Relaxed structures from a DFT study of C on N's site in BN (P63/mmc); at the measured lattice

They can include metastable forms, forms that only their symmetry keeps from distorting, and reference structures, such as a clean host or a free molecule. Many lattices were held, and may come from another functional. Learned potentials proposed many of the starting structures, and made any amorphous part.

A supercell with the defect (84 B, 1 C and 83 N atoms, net moment 1 μB), relaxed in HSE06:
168
Lattice="-8.764 6.5056 -6.661 -8.764 6.5056 6.661 8.764 6.5056 -6.661" pbc="T T T"
N -0.031 11.601 -11.654
B -1.275 12.322 -11.655
N -1.263 13.77 -11.656
B -6.259 9.382 -8.323
B -3.755 9.382 -8.325
B -1.251 9.382 -8.328
B 1.254 9.381 -8.331
B 3.757 9.381 -8.331
N -5.007 10.104 -8.325
N -2.503 10.104 -8.327
N 0.001 10.104 -8.331
N 2.505 10.104 -8.331
B -5.006 11.55 -8.326
B -2.503 11.55 -8.328
B 0.001 11.55 -8.33
N -6.259 12.273 -8.325
N -3.755 12.273 -8.326
N -1.251 12.273 -8.328
B -6.259 13.719 -8.325
B -3.755 13.719 -8.325
B -1.251 13.719 -8.327
N -5.007 14.441 -8.324
N -2.503 14.441 -8.325
B -5.007 15.887 -8.322
N -6.259 16.61 -8.322
C -6.257 5.089 -4.99
N -3.718 5.095 -4.994
N -1.231 5.09 -4.997
N 1.261 5.09 -4.998
N 3.754 5.09 -4.997
N 6.246 5.09 -4.996
B -7.567 5.844 -4.991
B -4.946 5.844 -4.992
B -2.474 5.817 -4.996
B 0.015 5.815 -4.997
B 2.507 5.815 -4.997
B 5.001 5.815 -4.996
N -7.532 7.282 -4.992
N -4.981 7.282 -4.993
N -2.486 7.264 -4.996
N 0.011 7.26 -4.998
N 2.508 7.26 -4.997
N 5.004 7.26 -4.996
B -8.779 7.998 -4.994
B -6.256 7.982 -4.993
B -3.733 7.998 -4.995
B -1.237 7.986 -4.997
B 1.259 7.984 -4.997
B 3.756 7.984 -4.997
B 6.252 7.985 -4.996
N -8.772 9.438 -4.995
N -6.256 9.426 -4.995
N -3.741 9.438 -4.996
N -1.24 9.43 -4.997
N 1.258 9.43 -4.997
N 3.757 9.429 -4.997
B -7.512 10.148 -4.995
B -5 10.148 -4.996
B -10.023 10.154 -4.996
B -2.49 10.154 -4.997
B 0.009 10.153 -4.997
B 2.508 10.153 -4.997
N -10.021 11.595 -4.997
N -7.511 11.59 -4.996
N -5.001 11.59 -4.997
N -2.492 11.595 -4.997
N 0.008 11.598 -4.997
B -8.767 12.309 -4.996
B -6.256 12.308 -4.996
B -3.746 12.309 -4.997
B -1.243 12.32 -4.997
N -8.77 13.75 -4.996
N -6.256 13.749 -4.995
N -3.743 13.75 -4.996
N -1.244 13.764 -4.997
B -10.017 14.483 -4.996
B -7.517 14.461 -4.995
B -4.995 14.461 -4.995
B -2.496 14.483 -4.996
N -10.017 15.931 -4.995
N -7.52 15.899 -4.993
N -4.993 15.899 -4.993
B -6.257 16.587 -4.992
B -8.765 16.652 -4.994
B -2.503 2.876 -1.668
B 0.001 2.876 -1.664
N -3.755 3.599 -1.67
N -1.251 3.599 -1.666
N 1.253 3.598 -1.664
B -6.259 5.044 -1.672
B -3.755 5.045 -1.67
B -1.251 5.044 -1.666
B 1.253 5.044 -1.664
N -7.511 5.767 -1.67
N -5.007 5.767 -1.669
N -2.503 5.767 -1.667
N 0.001 5.767 -1.665
B -7.511 7.213 -1.67
B -5.007 7.213 -1.67
B -2.503 7.213 -1.666
B 0.001 7.213 -1.664
N -8.763 7.936 -1.667
N -6.259 7.936 -1.67
N -3.755 7.936 -1.667
N -1.251 7.936 -1.664
N 1.253 7.936 -1.663
B -11.267 9.382 -1.663
B -8.763 9.381 -1.666
B -6.259 9.382 -1.668
B -3.755 9.381 -1.666
B -1.251 9.382 -1.663
B 1.254 9.381 -1.661
N -12.519 10.104 -1.661
N -10.015 10.104 -1.664
N -7.511 10.104 -1.667
N -5.007 10.104 -1.667
N -2.503 10.104 -1.664
N 0.002 10.104 -1.66
B -15.023 11.55 -1.658
B -10.015 11.55 -1.664
B -7.511 11.55 -1.667
B -2.503 11.55 -1.664
B -12.519 11.55 -1.661
B -5.007 11.55 -1.667
B 0.001 11.55 -1.661
N -13.771 12.273 -1.66
N -11.267 12.273 -1.663
N -8.763 12.273 -1.666
N -6.259 12.273 -1.667
N -3.755 12.273 -1.666
N -1.251 12.273 -1.663
B -13.771 13.719 -1.66
B -11.267 13.719 -1.664
B -8.763 13.719 -1.667
B -6.259 13.719 -1.668
B -3.755 13.718 -1.667
B -1.251 13.719 -1.664
N -15.023 14.441 -1.66
N -12.519 14.441 -1.663
N -10.015 14.441 -1.666
N -7.511 14.441 -1.668
N -5.007 14.441 -1.668
N -2.503 14.441 -1.666
N -2.509 2.924 1.665
B -3.758 3.647 1.665
N -6.256 5.092 1.664
N -3.757 5.092 1.665
B -7.506 5.815 1.664
B -5.007 5.815 1.665
B -2.506 5.814 1.665
N -7.507 7.26 1.664
N -5.006 7.26 1.664
N -2.505 7.259 1.665
B -8.757 7.982 1.664
B -6.256 7.982 1.664
B -3.756 7.982 1.665
N -11.26 9.425 1.665
N -8.757 9.427 1.664
N -6.256 9.427 1.664
N -3.756 9.427 1.664
B -12.512 10.147 1.667
B -10.007 10.149 1.664
B -2.507 10.15 1.665
B -7.506 10.15 1.664
B -5.007 10.15 1.664
N -7.511 5.767 5.001
B -7.511 7.213 5.001
N -8.763 7.936 4.998
